Relaxed structures: P21/c La2Si2O7(001) on Cmcm TlI(010)

2 cells of La2Si2O7(001) on 4 of TlI(010), with [1-10] along [001]; the film is strained by +3.8% and −2.7% in the plane and −0.6% along its normal. The learned potential PET-MAD placed the film on the substrate, for up to three pairs of terminations. DFT then relaxed up to 6 Å on each side of the interface, with the rest of the substrate held and the rest of the film rigid, and the same atoms of each slab alone.

The interface (24 I, 24 La, 84 O, 24 Si and 24 Tl atoms), relaxed in r2SCAN+rVV10:
180
Lattice="0 10.4305 0 -9.1852 -5.2152 0 0 0 51.84" pbc="T T F"
Tl -6.891 -1.316 6.622
Tl -6.891 3.899 6.622
Tl -2.299 3.899 6.622
Tl -2.299 9.114 6.622
I -4.598 1.3 6.98
I -0.006 1.3 6.98
I -4.598 6.515 6.98
I -0.006 6.515 6.98
I -6.882 -1.299 9.932
I -2.289 -1.299 9.932
I -6.882 3.916 9.932
I -2.289 3.916 9.932
Tl -4.592 1.306 10.294
Tl 0.001 1.306 10.294
Tl -4.592 6.521 10.294
Tl 0.001 6.521 10.294
Tl -4.593 -1.304 13.033
Tl -4.593 3.911 13.033
Tl 0 3.911 13.033
Tl 0 9.127 13.033
I -6.889 -3.911 13.431
I -6.889 1.304 13.431
I -2.296 1.304 13.431
I -2.296 6.519 13.431
I -4.593 -1.304 16.354
I -4.593 3.911 16.354
I 0 3.911 16.354
I 0 9.127 16.354
Tl -6.889 -3.911 16.753
Tl -6.889 1.304 16.753
Tl -2.296 1.304 16.753
Tl -2.296 6.519 16.753
Tl -6.912 4.081 19.329
Tl -6.908 -1.456 19.445
Tl -2.303 3.915 19.398
Tl -2.367 -1.308 19.53
I -9.181 1.385 19.716
I -0.009 1.251 19.823
I -4.716 1.348 19.891
I -4.568 6.49 20.097
I -2.262 3.399 22.613
I -7.14 -0.96 22.699
Tl -0.842 6.206 22.914
I -2.39 -0.702 22.981
Tl -4.796 1.473 23.026
I -7.929 3.359 24.394
Tl -9.012 -3.068 24.921
Tl -4.633 4.977 24.965
O -0.072 5.108 25.385
O -4.696 -2.616 25.585
La -7.101 0.311 25.812
La -2.5 8.177 25.816
O -2.497 5.94 25.902
O -7.161 -1.864 26.268
Si -1.337 4.912 26.378
O -1.83 3.382 26.467
Si -5.927 -2.846 26.621
O -6.389 6.046 26.731
O -0.226 0.966 27.443
O -4.733 3.615 27.404
La -3.04 1.846 27.541
La -7.705 4.396 27.498
O -5.359 0.389 27.563
O -0.834 8.146 27.609
O -3.107 -0.807 27.711
O -7.766 1.686 27.803
O -0.831 5.413 27.876
O -5.328 -2.338 28.083
Si -4.643 -0.892 28.289
Si -0.145 6.822 28.283
Si -0.175 1.35 29.007
Si -4.766 3.989 28.972
O -3.931 5.303 29.45
O -8.508 -2.556 29.459
O -1.721 1.439 29.525
O -6.316 4.009 29.485
O -4.112 2.652 29.681
O -8.737 5.218 29.715
La -6.337 1.318 29.833
La -1.775 9.124 29.841
O -4.62 -0.564 29.866
O -0.239 7.084 29.87
O -7.737 -0.314 30.782
O -3.183 7.529 30.812
Si -8.293 -1.827 30.909
Si -3.703 6.001 30.912
La -2.675 2.325 31.662
La -7.268 4.933 31.662
O -7.243 -2.66 31.845
O -0.495 3.442 31.765
O -2.65 5.162 31.845
O -5.087 6.05 31.765
O -2.501 -0.13 31.918
O -7.094 2.478 31.918
O -5.083 0.837 32.02
O -0.491 8.659 32.02
La -5.009 -1.602 32.116
La -0.417 6.221 32.116
Si -1.23 -0.585 32.839
Si -5.822 2.023 32.839
O -0.162 0.629 32.925
O -4.755 3.236 32.925
O -2.013 2.805 33.946
O -6.605 5.413 33.946
La -8.664 -2.619 33.959
La -4.072 5.204 33.959
O -8.588 -0.052 34.105
O -3.995 7.771 34.105
O -6.286 -1.198 34.336
O -6.355 1.509 34.294
O -1.693 6.625 34.336
O -1.762 9.332 34.294
Si -7.098 0.144 34.77
Si -2.505 7.967 34.77
Si -2.281 2.811 35.538
Si -6.874 5.419 35.538
O -7.686 -3.67 35.971
O -3.024 1.445 36.012
O -7.617 4.053 36.012
O -3.094 4.153 35.971
O -0.792 3.007 36.204
O -5.385 5.614 36.204
La -5.307 -2.251 36.35
O -7.366 0.153 36.362
La -0.714 5.572 36.35
O -2.773 7.976 36.362
O -4.627 -0.28 37.382
O -0.034 7.543 37.382
Si -3.557 0.932 37.468
Si -8.15 3.539 37.468
La -8.967 -3.268 38.194
La -4.374 4.555 38.194
O -4.293 2.119 38.286
O -8.886 4.727 38.286
O -2.283 0.479 38.388
O -6.876 3.087 38.388
O -6.732 -2.209 38.461
O -8.886 -0.483 38.543
O -2.139 5.614 38.461
O -4.294 7.34 38.543
La -6.707 0.63 38.648
La -2.115 8.453 38.648
Si -5.69 -3.076 39.372
Si -1.097 4.747 39.372
O -1.584 3.207 39.461
O -6.177 5.815 39.461
O -9.088 -4.104 40.505
La -3.021 1.628 40.49
O -4.496 3.718 40.505
La -7.613 4.236 40.49
O -5.231 0.309 40.554
O -0.639 8.132 40.554
O -5.501 -2.346 40.822
O -3.077 -1.161 40.762
O -7.67 1.446 40.762
O -0.908 5.477 40.822
Si -4.621 -1.048 41.273
Si -0.028 6.775 41.273
Si -0.09 1.226 42.096
Si -4.683 3.834 42.096
O -1.656 0.951 42.524
O -6.248 3.559 42.524
O -9.007 -2.488 42.698
O -3.841 2.608 42.74
O -8.434 5.215 42.74
O -4.414 5.335 42.698
O -4.603 -0.645 42.819
La -6.377 0.98 42.78
O -0.011 7.178 42.819
La -1.785 8.803 42.78
O -7.601 -0.494 43.81
O -3.009 7.329 43.81
O -6.733 -3.004 43.979
Si -8.008 -2.022 44.02
O -2.14 4.819 43.979
Si -3.416 5.801 44.02
La -1.903 2.746 44.283
La -6.495 5.354 44.283
O -9.036 -2.396 45.215
O -4.444 5.427 45.215

The strained slab of P21/c La2Si2O7(001) alone (24 La, 84 O and 24 Si atoms), relaxed in r2SCAN+rVV10:
132
Lattice="0 10.4305 0 -9.1852 -5.2152 0 0 0 33.6" pbc="T T F"
O -0.164 5.107 6.716
O -5.194 -2.167 6.963
O -2.53 5.971 7.582
La -7.356 0.106 7.685
La -3.001 8.025 7.748
Si -1.323 4.919 7.833
O -1.848 3.432 8.104
Si -6.079 -2.778 8.197
O -6.352 6.082 8.228
O -7.375 -1.871 8.464
O -0.181 0.952 9.156
La -3.021 1.965 9.219
O -4.799 3.591 9.159
La -7.607 4.547 9.203
O -0.509 5.451 9.227
O -0.974 8.155 9.189
O -5.469 0.362 9.269
O -7.746 1.946 9.378
O -4.974 -2.407 9.453
O -3.117 -0.633 9.517
Si -0.131 6.917 9.825
Si -4.677 -0.871 9.969
Si -0.172 1.379 10.7
Si -4.78 3.992 10.708
O -3.907 5.3 11.147
O -8.489 -2.54 11.163
O -1.714 1.501 11.215
O -6.326 4.096 11.218
O -4.16 2.651 11.434
O -8.743 5.244 11.428
O -0.253 7.062 11.432
O -4.879 -0.708 11.546
La -6.387 1.335 11.514
La -1.731 9.141 11.517
O -7.777 -0.277 12.497
O -3.17 7.543 12.482
Si -8.297 -1.808 12.608
Si -3.703 6.019 12.605
La -2.68 2.338 13.353
La -7.273 4.946 13.353
O -7.248 -2.648 13.536
O -0.5 3.455 13.455
O -2.655 5.175 13.536
O -5.092 6.063 13.455
O -2.506 -0.117 13.609
O -7.099 2.49 13.609
O -5.088 0.849 13.711
O -0.496 8.672 13.711
La -5.014 -1.589 13.806
La -0.422 6.233 13.806
Si -1.235 -0.572 14.53
Si -5.827 2.035 14.53
O -0.167 0.641 14.616
O -4.76 3.249 14.616
La -8.669 -2.606 15.65
O -2.018 2.818 15.636
La -4.077 5.217 15.65
O -6.61 5.426 15.636
O -8.593 -0.039 15.795
O -4 7.783 15.795
O -6.291 -1.186 16.026
O -6.36 1.521 15.985
O -1.698 6.637 16.026
O -1.767 9.344 15.985
Si -7.103 0.157 16.461
Si -2.51 7.98 16.461
Si -2.287 2.824 17.228
Si -6.879 5.432 17.228
O -7.692 -3.657 17.662
O -3.029 1.458 17.703
O -7.622 4.066 17.703
O -3.099 4.166 17.662
O -0.797 3.019 17.894
O -5.39 5.627 17.894
La -5.312 -2.238 18.041
La -0.72 5.584 18.041
O -7.371 0.166 18.053
O -2.778 7.989 18.053
O -4.632 -0.267 19.073
O -0.039 7.556 19.073
Si -3.562 0.944 19.158
Si -8.155 3.552 19.158
La -8.972 -3.255 19.884
La -4.379 4.567 19.884
O -4.298 2.132 19.977
O -8.891 4.739 19.977
O -2.288 0.492 20.078
O -6.881 3.099 20.078
O -6.737 -2.196 20.152
O -8.892 -0.47 20.234
O -2.144 5.627 20.152
O -4.299 7.353 20.234
La -6.712 0.642 20.339
La -2.12 8.465 20.339
Si -5.695 -3.063 21.062
Si -1.103 4.76 21.062
O -1.589 3.22 21.152
O -6.182 5.827 21.152
O -9.094 -4.092 22.196
O -5.237 0.322 22.245
La -3.026 1.641 22.181
O -4.501 3.731 22.196
La -7.619 4.249 22.181
O -0.644 8.145 22.245
O -5.506 -2.334 22.513
O -3.082 -1.149 22.452
O -7.675 1.459 22.452
O -0.913 5.489 22.513
Si -4.626 -1.036 22.963
Si -0.034 6.787 22.963
Si -0.095 1.239 23.787
Si -4.688 3.846 23.787
O -1.661 0.964 24.215
O -6.254 3.571 24.215
O -9.012 -2.475 24.388
O -3.846 2.621 24.431
O -8.439 5.228 24.431
O -4.419 5.348 24.388
O -4.608 -0.632 24.509
La -6.382 0.993 24.47
O -0.016 7.191 24.509
La -1.79 8.816 24.47
O -7.606 -0.482 25.501
O -3.014 7.341 25.501
O -6.738 -2.991 25.67
Si -8.013 -2.009 25.71
O -2.145 4.831 25.67
Si -3.421 5.814 25.71
La -1.908 2.759 25.974
La -6.5 5.367 25.974
O -9.041 -2.384 26.906
O -4.449 5.439 26.906
